Relaxed crystal structures

ZnSe2 (P-421m), relaxed in r2SCAN+rVV10:
{"group": "P-42_1m", "cell": {"a": 5.36, "c": 5.026}, "sites": [["Zn", "2a", 0, 0, 0], ["Se", "4e", 0.1574, 0.6574, 0.2761]]}
